Relaxed structures: GaAs/GaAs0.5625Sb0.4375 on GaAs(001)

Each layer is strained to the substrate's lattice, and an alloy is one quasirandom cell.

A superlattice of the two layers (As39Ga48Sb9), relaxed in r2SCAN:
96
Lattice="7.9917 0 0 0 7.9917 0 0 0 35.0229" pbc="T T T"
Ga 7.989 0.002 0.645
Ga 4.001 0.075 0.707
Ga 3.977 3.93 0.747
Ga 0.018 3.992 0.682
As 1.984 0.013 2.099
As 6.009 0.014 2.104
As 1.982 3.981 2.144
As 6.008 3.984 2.112
Ga 6.013 1.998 3.543
Ga 1.998 6.002 3.527
Ga 5.993 5.996 3.519
Ga 1.979 1.987 3.553
As 3.998 1.995 4.945
As 3.997 5.997 4.944
As 7.99 5.998 4.946
As 7.99 1.995 4.979
Ga 3.997 0 6.369
Ga 0 4.003 6.376
Ga 3.996 3.996 6.366
Ga 7.99 7.985 6.38
As 2 3.999 7.793
As 5.991 3.999 7.792
As 2 7.99 7.792
As 5.991 7.99 7.791
Ga 1.998 1.998 9.212
Ga 5.993 1.996 9.209
Ga 1.999 5.995 9.214
Ga 5.992 5.997 9.211
As 3.997 1.994 10.633
As 7.989 1.994 10.633
As 3.998 5.998 10.63
As 7.989 5.998 10.633
Ga 4.003 4 12.041
Ga 7.983 3.996 12.046
Ga 0.001 0 12.065
Ga 3.994 7.989 12.059
As 2 3.999 13.442
As 5.989 4.001 13.478
As 2.001 7.989 13.49
As 5.99 7.988 13.486
Ga 2.011 2.024 14.875
Ga 5.982 2 14.897
Ga 1.996 5.967 14.891
Ga 5.993 5.993 14.916
As 0.012 2.022 16.283
As 3.985 2.018 16.328
As 0.01 5.972 16.327
As 3.982 5.971 16.329
Ga 0.069 0.025 17.674
Ga 3.914 7.989 17.709
Ga 4.003 3.996 17.798
Ga 7.986 3.972 17.767
As 1.977 0.018 19.178
Sb 6.004 0.007 19.234
As 1.984 3.981 19.191
As 6.01 3.968 19.242
Ga 1.992 2.001 20.643
Ga 1.941 5.995 20.572
Ga 6.091 5.895 20.724
Ga 5.992 2.072 20.794
As 0.05 2.013 22.142
As 3.938 2.017 22.149
As 0.072 5.977 22.139
Sb 3.961 5.982 22.193
Ga 0.077 0.002 23.558
Ga 0.096 3.994 23.58
Ga 3.902 0.12 23.678
Ga 3.887 3.883 23.7
As 1.954 0.037 25.138
As 1.953 3.957 25.144
Sb 6.023 0.046 25.165
Sb 6.023 3.956 25.167
Ga 1.99 5.981 26.511
Ga 1.915 2.012 26.628
Ga 5.981 5.999 26.725
Ga 6.118 1.999 26.851
Sb 0.057 5.981 28.241
As 0.087 2.026 28.254
Sb 3.951 2.011 28.262
Sb 3.921 5.971 28.256
Ga 0.113 0.109 29.726
Ga 0.035 3.901 29.818
Ga 3.98 3.989 29.934
Ga 3.864 7.987 29.856
As 1.944 0.039 31.33
Sb 6.026 0.025 31.268
As 6.039 3.943 31.286
As 1.966 3.96 31.327
Ga 6.122 5.894 32.736
Ga 1.889 5.991 32.69
Ga 1.991 2.005 32.814
Ga 5.993 2.067 32.863
Sb 3.993 5.979 34.201
As 0.008 2.016 34.264
As 3.982 2.021 34.265
As 0.019 5.973 34.254
